Relaxed structures: Fm-3m Pb(100) on Cmcm CrB(010)

9 cells of Pb(100) on 13 of CrB(010), with [01-1] along [203]; the film is strained by −0.5% and −0.7% in the plane and +1.2% along its normal. The learned potential PET-MAD placed the film on the substrate, for up to three pairs of terminations. DFT then relaxed up to 6 Å on each side of the interface, with the rest of the substrate held and the rest of the film rigid, and the same atoms of each slab alone.

The interface (B78Cr78Pb45), relaxed in r2SCAN+rVV10:
201
Lattice="-8.6958 -5.8094 0 5.7972 -8.714 0 0 0 35.84" pbc="T T F"
Cr -3.624 -11.62 6.761
Cr -0.726 -11.62 6.761
Cr -6.523 -8.716 6.761
Cr -3.624 -8.716 6.761
Cr -0.726 -8.716 6.761
Cr 2.173 -8.716 6.761
Cr 5.071 -8.716 6.761
Cr -6.523 -5.811 6.761
Cr -3.624 -5.811 6.761
Cr -0.726 -5.811 6.761
Cr 2.173 -5.811 6.761
Cr -3.624 -2.906 6.761
Cr -0.726 -2.906 6.761
B -2.173 -13.073 7.191
B -5.072 -10.169 7.191
B -2.173 -10.169 7.191
B 0.725 -10.169 7.191
B -5.072 -7.264 7.191
B -2.173 -7.264 7.191
B 0.725 -7.264 7.191
B 3.624 -7.264 7.191
B -5.072 -4.359 7.191
B -2.173 -4.359 7.191
B 0.725 -4.359 7.191
B -2.173 -1.455 7.191
B 0.725 -1.455 7.191
B -3.623 -13.071 8.276
B -3.623 -10.166 8.276
B -0.725 -10.166 8.276
B 2.174 -10.166 8.276
B -6.522 -7.262 8.276
B -3.623 -7.262 8.276
B -0.725 -7.262 8.276
B 2.174 -7.262 8.276
B -6.522 -4.357 8.276
B -3.623 -4.357 8.276
B -0.725 -4.357 8.276
B 2.174 -4.357 8.276
B -0.725 -1.452 8.276
Cr -2.173 -11.617 8.922
Cr 0.726 -11.617 8.922
Cr -5.072 -8.712 8.922
Cr -2.173 -8.712 8.922
Cr 0.726 -8.712 8.922
Cr 3.624 -8.712 8.922
Cr -7.97 -5.807 8.922
Cr -5.072 -5.807 8.922
Cr -2.173 -5.807 8.922
Cr 0.726 -5.807 8.922
Cr 3.624 -5.807 8.922
Cr -2.173 -2.903 8.922
Cr 0.726 -2.903 8.922
Cr -3.622 -13.071 10.526
Cr -3.622 -10.166 10.526
Cr -0.724 -10.166 10.526
Cr 2.175 -10.166 10.526
Cr -6.521 -7.261 10.526
Cr -3.622 -7.261 10.526
Cr -0.724 -7.261 10.526
Cr 2.175 -7.261 10.526
Cr -6.521 -4.356 10.526
Cr -3.622 -4.356 10.526
Cr -0.724 -4.356 10.526
Cr 2.175 -4.356 10.526
Cr -0.724 -1.452 10.526
B -2.174 -11.619 11.149
B 0.725 -11.619 11.149
B -5.073 -8.714 11.149
B -2.174 -8.714 11.149
B 0.725 -8.714 11.149
B 3.623 -8.714 11.149
B -7.971 -5.809 11.149
B -5.073 -5.809 11.149
B -2.174 -5.809 11.149
B 0.725 -5.809 11.149
B 3.623 -5.809 11.149
B -2.174 -2.905 11.149
B 0.725 -2.905 11.149
B -3.623 -11.619 12.165
B -0.725 -11.619 12.165
B -6.522 -8.714 12.165
B -3.623 -8.714 12.165
B -0.725 -8.714 12.165
B 2.174 -8.714 12.165
B 5.073 -8.714 12.165
B -6.522 -5.809 12.165
B -3.623 -5.809 12.165
B -0.725 -5.809 12.165
B 2.174 -5.809 12.165
B -3.623 -2.905 12.165
B -0.725 -2.905 12.165
Cr -2.175 -13.071 12.791
Cr -5.075 -10.166 12.795
Cr -2.174 -10.165 12.796
Cr 0.728 -10.166 12.795
Cr -5.071 -7.263 12.797
Cr -2.171 -7.262 12.796
Cr 0.725 -7.26 12.799
Cr 3.622 -7.261 12.798
Cr -5.071 -4.358 12.792
Cr -2.171 -4.357 12.799
Cr 0.725 -4.358 12.799
Cr -2.174 -1.452 12.793
Cr 0.722 -1.453 12.796
Cr -3.621 -11.619 14.403
Cr -0.723 -11.606 14.396
Cr -6.524 -8.713 14.409
Cr -3.622 -8.713 14.406
Cr -0.721 -8.714 14.408
Cr 2.179 -8.707 14.407
Cr 5.071 -8.71 14.404
Cr -6.52 -5.822 14.397
Cr -3.624 -5.809 14.404
Cr -0.724 -5.81 14.411
Cr 2.175 -5.807 14.411
Cr -3.62 -2.91 14.405
Cr -0.728 -2.911 14.409
B -2.18 -13.071 15.043
B -5.064 -4.357 15.045
B -5.073 -10.161 15.06
B -2.164 -10.163 15.064
B 0.723 -10.165 15.062
B -5.079 -7.265 15.066
B -2.173 -7.265 15.062
B 0.728 -7.259 15.072
B 3.633 -7.256 15.076
B -2.181 -4.362 15.079
B 0.723 -4.358 15.075
B -2.173 -1.452 15.054
B 0.729 -1.454 15.063
B -6.521 -4.357 16.026
B -3.618 -13.067 16.099
B -3.62 -10.165 16.056
B -0.719 -10.164 16.098
B 2.178 -10.17 16.056
B -6.525 -7.264 16.1
B -3.624 -7.263 16.066
B -0.721 -7.264 16.064
B 2.179 -7.254 16.066
B -3.626 -4.361 16.102
B -0.728 -4.363 16.073
B 2.173 -4.354 16.07
B -0.726 -1.449 16.059
Cr -2.158 -11.629 16.603
Cr 0.714 -11.631 16.606
Cr -5.062 -8.711 16.635
Cr -2.182 -8.718 16.635
Cr 0.75 -8.723 16.637
Cr 3.626 -8.721 16.632
Cr -7.959 -5.796 16.604
Cr -5.085 -5.8 16.606
Cr -2.179 -5.829 16.638
Cr 3.632 -5.788 16.637
Cr -2.175 -2.895 16.636
Cr 0.704 -2.896 16.641
Cr 0.727 -5.809 16.652
Pb -6.514 -4.357 18.667
Pb 1.946 -10.48 18.771
Pb -3.283 -10.397 18.76
Pb -0.64 -7.685 18.77
Pb 2.632 -7.177 18.785
Pb -3.963 -7.024 18.794
Pb -1.191 -4.429 18.808
Pb 2.099 -3.898 18.804
Pb -0.466 -1.116 18.776
Pb -2.939 -12.571 21.499
Pb -0.098 -10.611 21.524
Pb -6.794 -6.686 21.503
Pb 0.882 -5.738 21.473
Pb -3.961 -4.746 21.52
Pb -4.886 -9.586 21.596
Pb 2.873 -8.647 21.615
Pb -2.009 -7.708 21.634
Pb -1.058 -2.823 21.609
Pb -2.483 -10.097 23.954
Pb 0.416 -8.161 23.954
Pb -4.415 -7.193 23.954
Pb 3.315 -6.224 23.954
Pb -1.516 -5.256 23.954
Pb -6.347 -4.288 23.954
Pb 1.382 -3.32 23.954
Pb -3.449 -2.352 23.954
Pb -0.55 -0.415 23.954
Pb -2.965 -12.52 26.545
Pb -0.066 -10.584 26.545
Pb -4.897 -9.616 26.545
Pb 2.833 -8.647 26.545
Pb -1.998 -7.679 26.545
Pb -6.829 -6.711 26.545
Pb 0.9 -5.743 26.545
Pb -3.931 -4.774 26.545
Pb -1.032 -2.838 26.545
Pb -2.481 -10.101 28.944
Pb 0.418 -8.165 28.944
Pb -4.413 -7.197 28.944
Pb 3.316 -6.229 28.944
Pb -1.515 -5.26 28.944
Pb -6.346 -4.292 28.944
Pb 1.384 -3.324 28.944
Pb -3.447 -2.356 28.944
Pb -0.549 -0.419 28.944

The strained slab of Fm-3m Pb(100) alone (Pb45), relaxed in r2SCAN+rVV10:
45
Lattice="-8.6958 -5.8094 0 5.7972 -8.714 0 0 0 23.04" pbc="T T F"
Pb -2.467 -10.096 6.529
Pb 0.431 -8.159 6.529
Pb -4.4 -7.191 6.529
Pb 3.33 -6.223 6.529
Pb -1.501 -5.255 6.529
Pb -6.332 -4.287 6.529
Pb 1.397 -3.318 6.529
Pb -3.433 -2.35 6.529
Pb -0.535 -0.414 6.529
Pb -2.95 -12.516 8.855
Pb -0.052 -10.58 8.855
Pb -4.883 -9.612 8.855
Pb 2.847 -8.643 8.855
Pb -1.984 -7.675 8.855
Pb -6.815 -6.707 8.855
Pb 0.914 -5.739 8.855
Pb -3.917 -4.771 8.855
Pb -1.018 -2.834 8.855
Pb -2.468 -10.095 11.513
Pb 0.431 -8.159 11.513
Pb -4.4 -7.191 11.513
Pb 3.33 -6.222 11.513
Pb -1.501 -5.254 11.513
Pb -6.332 -4.286 11.513
Pb 1.397 -3.318 11.513
Pb -3.434 -2.349 11.513
Pb -0.535 -0.413 11.513
Pb -2.95 -12.518 14.104
Pb -0.051 -10.582 14.104
Pb -4.882 -9.613 14.104
Pb 2.848 -8.645 14.104
Pb -1.983 -7.677 14.104
Pb -6.814 -6.709 14.104
Pb 0.915 -5.74 14.104
Pb -3.916 -4.772 14.104
Pb -1.017 -2.836 14.104
Pb -2.466 -10.099 16.503
Pb 0.433 -8.163 16.503
Pb -4.398 -7.195 16.503
Pb 3.331 -6.226 16.503
Pb -1.5 -5.258 16.503
Pb -6.331 -4.29 16.503
Pb 1.399 -3.322 16.503
Pb -3.432 -2.353 16.503
Pb -0.534 -0.417 16.503

The interface (B78Cr78Pb45), relaxed in r2SCAN+rVV10:
201
Lattice="-8.6958 -5.8094 0 5.7972 -8.714 0 0 0 35.84" pbc="T T F"
B -3.621 -11.619 6.575
B -0.722 -11.619 6.575
B -6.52 -8.714 6.575
B -3.621 -8.714 6.575
B -0.722 -8.714 6.575
B 2.176 -8.714 6.575
B 5.075 -8.714 6.575
B -6.52 -5.809 6.575
B -3.621 -5.809 6.575
B -0.722 -5.809 6.575
B 2.176 -5.809 6.575
B -3.621 -2.905 6.575
B -0.722 -2.905 6.575
Cr -2.172 -13.071 6.926
Cr -5.07 -10.166 6.926
Cr -2.172 -10.166 6.926
Cr 0.727 -10.166 6.926
Cr -5.07 -7.262 6.926
Cr -2.172 -7.262 6.926
Cr 0.727 -7.262 6.926
Cr 3.625 -7.262 6.926
Cr -5.07 -4.357 6.926
Cr -2.172 -4.357 6.926
Cr 0.727 -4.357 6.926
Cr -2.172 -1.452 6.926
Cr 0.727 -1.453 6.926
Cr -3.623 -11.62 8.652
Cr -0.725 -11.62 8.652
Cr -6.522 -8.716 8.652
Cr -3.623 -8.716 8.652
Cr -0.725 -8.716 8.652
Cr 2.174 -8.716 8.652
Cr 5.073 -8.716 8.652
Cr -6.522 -5.811 8.652
Cr -3.623 -5.811 8.652
Cr -0.725 -5.811 8.652
Cr 2.174 -5.811 8.652
Cr -3.623 -2.906 8.652
Cr -0.725 -2.906 8.652
B -2.174 -13.072 9.203
B -5.073 -10.168 9.203
B -2.174 -10.168 9.203
B 0.724 -10.168 9.203
B -5.073 -7.263 9.203
B -2.174 -7.263 9.203
B 0.724 -7.263 9.203
B 3.623 -7.263 9.203
B -5.073 -4.358 9.203
B -2.174 -4.358 9.203
B 0.724 -4.358 9.203
B -2.174 -1.454 9.203
B 0.724 -1.454 9.203
B -3.624 -13.072 10.261
B -3.624 -10.167 10.261
B -0.725 -10.167 10.261
B 2.173 -10.167 10.261
B -6.522 -7.262 10.261
B -3.624 -7.262 10.261
B -0.725 -7.262 10.261
B 2.173 -7.262 10.261
B -6.522 -4.357 10.261
B -3.624 -4.357 10.261
B -0.725 -4.357 10.261
B 2.173 -4.357 10.261
B -0.725 -1.453 10.261
Cr -2.174 -11.619 10.879
Cr 0.725 -11.619 10.879
Cr -5.073 -8.714 10.879
Cr -2.174 -8.714 10.879
Cr 0.725 -8.714 10.879
Cr 3.623 -8.714 10.879
Cr -7.971 -5.809 10.879
Cr -5.073 -5.809 10.879
Cr -2.174 -5.809 10.879
Cr 0.725 -5.809 10.879
Cr 3.623 -5.809 10.879
Cr -2.174 -2.905 10.879
Cr 0.725 -2.905 10.879
Cr -3.623 -13.071 12.504
Cr -3.621 -10.166 12.509
Cr -0.726 -10.165 12.506
Cr 2.175 -10.167 12.505
Cr -6.524 -7.261 12.504
Cr -3.621 -7.261 12.503
Cr -0.723 -7.262 12.51
Cr 2.171 -7.261 12.507
Cr -6.519 -4.357 12.506
Cr -3.624 -4.356 12.509
Cr -0.726 -4.357 12.503
Cr 2.176 -4.358 12.504
Cr -0.725 -1.452 12.509
B -2.175 -11.619 13.133
B 0.726 -11.617 13.135
B -5.073 -8.717 13.13
B -2.173 -8.712 13.136
B 0.723 -8.716 13.136
B 3.625 -8.712 13.132
B -7.971 -5.81 13.135
B -5.073 -5.807 13.132
B -2.174 -5.81 13.134
B 0.726 -5.811 13.132
B 3.624 -5.809 13.135
B -2.174 -2.906 13.134
B 0.725 -2.902 13.131
B -3.624 -11.617 14.167
B -0.724 -11.618 14.162
B -6.521 -8.714 14.165
B -3.623 -8.714 14.166
B -0.724 -8.713 14.168
B 2.175 -8.715 14.161
B 5.074 -8.715 14.167
B -6.523 -5.808 14.167
B -3.623 -5.808 14.164
B -0.724 -5.81 14.164
B 2.176 -5.81 14.167
B -3.623 -2.905 14.166
B -0.724 -2.904 14.167
Cr -5.074 -7.265 14.731
Cr 0.726 -4.354 14.735
Cr -2.174 -13.067 14.751
Cr -5.072 -10.163 14.761
Cr -2.174 -10.168 14.757
Cr 0.725 -10.167 14.762
Cr 3.624 -10.164 14.753
Cr -2.176 -7.257 14.761
Cr 0.729 -7.263 14.766
Cr 3.624 -7.265 14.753
Cr -5.077 -4.354 14.764
Cr -2.17 -4.361 14.758
Cr 0.725 -1.454 14.762
Cr -0.716 -11.626 16.448
Cr 2.171 -8.706 16.443
Cr -3.624 -11.607 16.46
Cr -6.524 -8.713 16.471
Cr -3.626 -8.725 16.462
Cr -0.714 -8.71 16.461
Cr 5.077 -8.723 16.46
Cr -6.517 -5.803 16.464
Cr -3.608 -5.808 16.453
Cr -0.738 -5.81 16.451
Cr 2.173 -5.817 16.462
Cr -3.636 -2.906 16.458
Cr -0.72 -2.892 16.465
B -2.193 -13.061 16.827
B -2.15 -10.159 16.849
B 3.601 -10.174 16.836
B 3.645 -7.27 16.838
B -5.065 -7.248 16.767
B 0.723 -4.373 16.776
B -5.082 -10.17 16.888
B 0.724 -10.163 16.879
B -2.172 -7.276 16.874
B 0.722 -7.254 16.892
B -5.068 -4.366 16.891
B -2.174 -4.338 16.863
B 0.733 -1.446 16.893
Pb -3.372 -10.452 19.108
Pb -5.236 -7.671 19.139
Pb 2.548 -6.886 19.132
Pb -2.233 -5.765 19.1
Pb -7.007 -4.692 19.136
Pb 0.768 -3.849 19.139
Pb -1.082 -1.098 19.113
Pb -0.306 -8.696 19.235
Pb -4.194 -2.811 19.21
Pb -3.689 -13.023 21.693
Pb -0.798 -11.073 21.693
Pb 2.118 -9.165 21.69
Pb -2.706 -8.174 21.721
Pb 0.155 -6.267 21.732
Pb -4.617 -5.25 21.744
Pb -1.764 -3.346 21.72
Pb -5.621 -10.148 21.816
Pb -7.54 -7.183 21.822
Pb -3.201 -10.602 24.18
Pb -0.303 -8.665 24.18
Pb -5.134 -7.697 24.18
Pb 2.596 -6.729 24.18
Pb -2.235 -5.761 24.18
Pb -7.066 -4.792 24.18
Pb 0.663 -3.824 24.18
Pb -4.168 -2.856 24.18
Pb -1.269 -0.919 24.18
Pb -3.683 -13.024 26.771
Pb -0.785 -11.088 26.771
Pb -5.616 -10.12 26.771
Pb 2.114 -9.152 26.771
Pb -2.717 -8.183 26.771
Pb -7.548 -7.215 26.771
Pb 0.181 -6.247 26.771
Pb -4.65 -5.279 26.771
Pb -1.751 -3.342 26.771
Pb -3.2 -10.606 29.17
Pb -0.301 -8.669 29.17
Pb -5.132 -7.701 29.17
Pb 2.597 -6.733 29.17
Pb -2.233 -5.765 29.17
Pb -7.064 -4.796 29.17
Pb 0.665 -3.828 29.17
Pb -4.166 -2.86 29.17
Pb -1.267 -0.923 29.17
